Relaxed surfaces of YNiAl2 (Cmcm)

Miller indices refer to the conventional cell with roughly a = 4.1 Å, b = 10.1 Å, c = 6.9 Å. A slab's termination, or an adsorbate's site, needn't be the most stable one. Unless it was free, the lattice is the bulk crystal's, which may come from another functional.

A (010) slab (8 Al, 4 Ni and 4 Y atoms), relaxed in RPBE:
16
Lattice="4.0867 0 0 0 6.9378 0 0 0 24.4132" pbc="T T F"
Y 0 5.203 7.879
Al 2.043 0.409 8.748
Al 2.043 3.06 8.748
Ni 0 1.734 9.271
Ni 2.043 5.203 9.993
Al 0 3.83 10.637
Al 0 6.577 10.637
Y 2.043 1.734 11.627
Y 2.043 5.203 12.786
Al 0 0.361 13.777
Al 0 3.108 13.777
Ni 2.043 1.734 14.421
Ni 0 5.203 15.142
Al 2.043 3.878 15.665
Al 2.043 6.529 15.665
Y 0 1.734 16.534

A (010) slab with N added as an adsorbate (16 Al, 1 N, 8 Ni and 8 Y atoms), relaxed in RPBE with the first 18 atoms held:
33
Lattice="4.0867 6.9378 0 -4.0867 6.9378 0 0 0 24.4132" pbc="T T F"
Y 0 5.203 6.629
Y 0 12.141 6.629
Al -2.043 7.347 7.498
Al 2.043 7.347 7.498
Al -2.043 9.998 7.498
Al 2.043 9.998 7.498
Ni 0 1.734 8.021
Ni 0 8.672 8.021
Ni -2.043 5.203 8.743
Ni 2.043 5.203 8.743
Al 0 3.83 9.387
Al 0 6.577 9.387
Al 0 10.768 9.387
Al 0 13.515 9.387
Y -2.043 8.672 10.377
Y 2.043 8.672 10.377
Y -2.043 5.203 11.536
Y 2.043 5.203 11.536
Al -0.005 0.354 12.575
Al 0.009 3.073 12.568
Al 0.005 7.292 12.575
Al -0.009 10.011 12.568
Ni 2.043 8.655 13.097
Ni -2.043 8.637 13.176
Ni 0.005 5.18 13.878
Ni -0.005 12.118 13.878
Al -2.043 3.882 14.334
Al 2.043 3.796 14.381
Al -2.043 6.532 14.404
Al 2.043 6.421 14.529
Y -0.194 1.643 15.469
Y 0.194 8.58 15.469
N 2.043 7.644 15.957

A (010) slab with N added as an adsorbate (16 Al, 1 N, 8 Ni and 8 Y atoms), relaxed in RPBE with the first 18 atoms held:
33
Lattice="4.0867 6.9378 0 -4.0867 6.9378 0 0 0 24.4132" pbc="T T F"
Y 0 5.203 6.629
Y 0 12.141 6.629
Al -2.043 7.347 7.498
Al 2.043 7.347 7.498
Al -2.043 9.998 7.498
Al 2.043 9.998 7.498
Ni 0 1.734 8.021
Ni 0 8.672 8.021
Ni -2.043 5.203 8.743
Ni 2.043 5.203 8.743
Al 0 3.83 9.387
Al 0 6.577 9.387
Al 0 10.768 9.387
Al 0 13.515 9.387
Y -2.043 8.672 10.377
Y 2.043 8.672 10.377
Y -2.043 5.203 11.536
Y 2.043 5.203 11.536
Al 0.018 0.359 12.553
Al 0.018 3.11 12.553
Al -0.018 7.296 12.553
Al -0.018 10.048 12.553
Ni 2.043 8.672 13.08
Ni -2.043 8.672 13.161
Ni 0 5.203 13.96
Ni 0 12.141 13.96
Al -2.043 3.772 14.406
Al 2.043 6.635 14.406
Al 2.043 3.927 14.45
Al -2.043 6.48 14.45
N 2.043 8.672 15.268
Y 0.123 1.734 15.39
Y -0.123 8.672 15.39
